Relaxed structures from a DFT study of the reaction SiH2Cl2* → SiH2Cl* + Cl* on Co/Si-terminated CoSi(100) precovered with 8.5 Cl per nm²

They can include metastable forms and reference structures, such as a clean host or a free molecule. Learned potentials proposed many of the starting structures, and made any amorphous part.

A slab (Cl10Co48Si48), relaxed in rev-vdW-DF2 with the first 48 atoms held:
106
Lattice="12.4992 0 0 -3.1248 9.3744 0 0 0 25" pbc="T T F"
Co 0 2.219 6
Co 6.25 2.219 6
Co 3.125 5.344 6
Co 9.374 5.344 6
Co 0 8.469 6
Co 6.25 8.469 6
Si 0.983 0 6.055
Si 7.232 0 6.055
Si 4.107 3.125 6.055
Si 10.357 3.125 6.055
Si 0.983 6.25 6.055
Si 7.232 6.25 6.055
Si 4.687 0.58 6.874
Si 10.937 0.58 6.874
Co 2.468 1.562 6.929
Co 8.718 1.562 6.929
Si 1.562 3.704 6.874
Si 7.812 3.704 6.874
Co -0.657 4.687 6.929
Co 5.593 4.687 6.929
Si -1.562 6.829 6.874
Si 4.687 6.829 6.874
Co 2.468 7.812 6.929
Co 8.718 7.812 6.929
Co 4.687 2.468 8.21
Co 10.937 2.468 8.21
Co 1.562 5.593 8.21
Co 7.812 5.593 8.21
Co -1.562 8.718 8.21
Co 4.687 8.718 8.21
Si 0.58 1.562 8.264
Si 6.829 1.562 8.264
Si 3.704 4.687 8.264
Si 9.954 4.687 8.264
Si 0.58 7.812 8.264
Si 6.829 7.812 8.264
Co 5.344 0 9.139
Co 11.594 0 9.139
Si 3.125 0.983 9.084
Si 9.374 0.983 9.084
Co 2.219 3.125 9.139
Co 8.469 3.125 9.139
Si 0 4.107 9.084
Si 6.25 4.107 9.084
Co -0.906 6.25 9.139
Co 5.344 6.25 9.139
Si 3.125 7.232 9.084
Si 9.374 7.232 9.084
Co -0.014 2.215 10.444
Co 6.247 2.211 10.429
Co 3.137 5.337 10.391
Co 9.392 5.345 10.406
Si 7.243 6.259 10.449
Co -0.008 8.469 10.432
Co 6.279 8.481 10.408
Si 7.239 0.002 10.463
Si 4.111 3.095 10.502
Si 10.359 3.107 10.513
Si 0.984 6.249 10.461
Si -2.153 9.353 10.528
Si 4.698 0.574 11.316
Co 2.483 1.532 11.341
Co 8.744 1.542 11.32
Si 7.81 3.64 11.333
Si 1.583 3.675 11.316
Co 5.592 4.644 11.316
Co -0.641 4.668 11.344
Si -1.565 6.836 11.329
Si 4.696 6.807 11.279
Co 2.478 7.797 11.284
Si 10.945 0.558 11.379
Co 8.745 7.784 11.351
Co 7.821 5.557 12.511
Co 4.717 8.694 12.542
Co 1.628 5.595 12.551
Si 0.583 1.602 12.706
Co 4.797 2.484 12.701
Co 11.005 2.523 12.747
Si 3.702 4.743 12.686
Si 9.929 4.748 12.693
Si 0.603 7.729 12.731
Co -1.53 8.717 12.74
Si 6.877 1.482 12.799
Si 6.858 7.749 12.751
Co 5.361 6.162 13.412
Co 2.231 9.216 13.434
Si 3.233 0.834 13.51
Si 9.339 0.801 13.495
Co -0.886 6.156 13.471
Co 2.295 2.987 13.551
Co 8.511 2.979 13.561
Si 0.155 4.15 13.559
Si 6.369 4.138 13.556
Si 3.221 7.161 13.554
Co 8.461 9.28 13.565
Si 9.347 6.976 13.702
Cl 4.138 3.213 14.905
Cl 10.374 3.21 14.913
Cl -2.167 9.313 14.957
Cl 4.31 0.114 15.426
Cl 10.129 0.083 15.423
Cl 1.008 3.369 15.436
Cl 4.302 6.61 15.45
Cl 7.23 3.3 15.452
Cl -0.462 6.392 15.593
Cl 8.703 6.534 15.664
